Relaxed surfaces of V2O3 (R-3c)

Miller indices refer to the conventional cell with roughly a = 5.0 Å, c = 13.9 Å. A slab's termination, or an adsorbate's site, needn't be the most stable one. Unless it was free, the lattice is the bulk crystal's, which may come from another functional.

A (12-32) slab (48 O and 32 V atoms, net moment 3.1 μB), relaxed in r2SCAN:
80
Lattice="7.4352 0 0 -2.6561 8.404 0 0 0 27.693" pbc="T T F"
O 3.254 2.028 7.375
O 1.196 3.57 7.848
V 1.461 1.553 8.043
V 4.915 1.61 8.184
O -1.255 5.36 8.181
O 6.902 1.655 8.481
O -0.931 8.182 8.494
V -0.488 3.669 8.613
V 2.997 3.523 8.667
O 4.021 7.091 8.966
O 4.895 3.229 9.225
V -1.64 6.585 9.304
O 4.529 0.275 9.364
V 2.197 6.762 9.688
O 2.19 2.116 9.792
O 2.598 4.888 9.996
V 6.483 0.302 10.159
V 2.664 0.251 10.255
O 0.215 6.675 10.291
O -0.069 3.851 10.472
O 5.288 5.521 10.91
O -1.863 8.348 10.917
V 5.451 3.503 11.128
V 1.71 3.503 11.192
O 2.952 7.321 11.383
O 5.953 1.667 11.553
V -0.256 5.467 11.776
V 3.454 5.451 11.788
O 3.607 3.452 11.942
O 3.31 0.598 12.026
O 1.513 5.103 12.483
O 1.203 2.25 12.604
V 1.368 0.24 12.702
V 5.095 0.266 12.771
O -1.175 4.087 12.909
O -0.764 6.829 13.185
V -0.651 2.23 13.356
V 3.105 2.192 13.371
O 6.979 0.228 13.534
O 4.019 5.776 13.615
O 4.872 1.852 14.079
O 1.913 7.4 14.159
V -1.648 5.437 14.322
V 2.108 5.398 14.337
O 2.22 0.799 14.508
O 2.631 3.541 14.784
V 3.797 7.362 14.922
V 0.088 7.388 14.991
O 0.253 5.378 15.089
O -0.057 2.526 15.21
O -1.854 7.03 15.667
O 5.285 4.176 15.751
V 1.712 2.161 15.917
V 5.438 2.178 15.905
O 2.939 5.962 16.14
O 5.94 0.307 16.31
V -0.253 4.126 16.501
V 3.441 4.126 16.565
O 3.604 2.107 16.783
O 0.663 7.684 16.776
O 1.526 3.777 17.221
O 1.242 0.954 17.402
V -1.208 7.377 17.438
V 2.409 7.326 17.534
O 6.294 2.74 17.697
O -0.733 5.512 17.901
V 6.694 0.866 18.005
O 4.363 7.353 18.329
V 3.096 1.043 18.389
O 3.997 4.399 18.468
O 4.871 0.538 18.727
V 5.895 4.105 19.026
V 1.945 3.959 19.08
O 1.99 5.973 19.212
O -0.268 7.85 19.199
O 2.711 2.268 19.512
V 3.977 6.018 19.509
V -0.005 6.075 19.65
O 0.261 4.058 19.845
O 5.638 5.6 20.318
